Relaxed structures: Im-3m Mo(110) on P213 CoSi(110)

4 cells of Mo(110) on 1 of CoSi(110), with [1-10] along [001]; the film is strained by −1.7% and −1.7% in the plane and +1.2% along its normal. The learned potential PET-MAD placed the film on the substrate, for up to three pairs of terminations. DFT then relaxed up to 6 Å on each side of the interface, with the rest of the substrate held and the rest of the film rigid, and the same atoms of each slab alone.

The interface (Co16Mo24Si16), relaxed in r2SCAN+rVV10:
56
Lattice="4.3759 0 0 0 6.1884 0 0 0 38.4" pbc="T T F"
Si 2.651 6.063 6.887
Si 1.74 3.649 7.445
Co 0.485 5.526 7.461
Co 3.889 3.165 8.104
Co 1.746 1.526 8.275
Si 3.974 1.011 8.78
Co 2.652 5.308 9.022
Si 0.41 4.651 9.533
Si 2.595 3.07 9.897
Si 1.777 0.593 10.469
Co 0.465 2.43 10.493
Co 3.909 0.003 11.141
Co 1.726 4.641 11.389
Co 2.651 2.203 12.027
Si 3.966 4.063 12.015
Si 0.41 1.547 12.592
Si 2.598 0 12.98
Si 1.775 3.672 13.578
Co 0.46 5.538 13.572
Co 3.92 3.094 14.201
Co 1.732 1.546 14.46
Si 3.968 0.962 15.104
Co 2.647 5.29 15.119
Si 0.41 4.652 15.707
Si 2.608 3.113 16.077
Co 0.468 2.454 16.587
Si 1.801 0.561 16.697
Co 3.911 6.15 17.301
Co 1.726 4.622 17.564
Co 2.682 2.221 18.177
Si 3.992 4.088 18.32
Si 0.449 1.514 18.598
Mo 1.846 4.16 20.164
Mo 4.093 5.809 20.28
Mo 1.938 1.083 20.516
Mo 4.015 2.731 20.577
Mo 4.07 4.263 22.627
Mo 1.886 5.761 22.64
Mo 4.087 1.125 22.694
Mo 1.881 2.689 22.678
Mo 1.89 1.151 24.909
Mo 4.075 2.684 24.917
Mo 1.891 4.246 24.895
Mo 4.079 5.778 24.911
Mo 4.077 1.15 27.156
Mo 1.889 2.697 27.156
Mo 4.077 4.244 27.156
Mo 1.889 5.791 27.156
Mo 1.89 1.147 29.406
Mo 4.077 2.694 29.406
Mo 1.89 4.241 29.406
Mo 4.077 5.788 29.406
Mo 4.076 1.148 31.581
Mo 1.888 2.695 31.581
Mo 4.076 4.242 31.581
Mo 1.888 5.789 31.581

The strained slab of Im-3m Mo(110) alone (Mo24), relaxed in r2SCAN+rVV10:
24
Lattice="4.3759 0 0 0 6.1884 0 0 0 25.6" pbc="T T F"
Mo 1.904 1.123 7.245
Mo 4.092 2.67 7.245
Mo 1.904 4.217 7.245
Mo 4.092 5.764 7.245
Mo 4.092 1.124 9.412
Mo 1.904 2.671 9.412
Mo 4.092 4.218 9.412
Mo 1.904 5.765 9.412
Mo 1.904 1.124 11.67
Mo 4.092 2.671 11.67
Mo 1.904 4.218 11.67
Mo 4.092 5.765 11.67
Mo 4.092 1.124 13.92
Mo 1.904 2.671 13.92
Mo 4.092 4.218 13.92
Mo 1.904 5.766 13.92
Mo 1.905 1.121 16.17
Mo 4.093 2.668 16.17
Mo 1.905 4.215 16.17
Mo 4.093 5.762 16.17
Mo 4.091 1.123 18.344
Mo 1.903 2.67 18.344
Mo 4.091 4.217 18.344
Mo 1.903 5.764 18.344
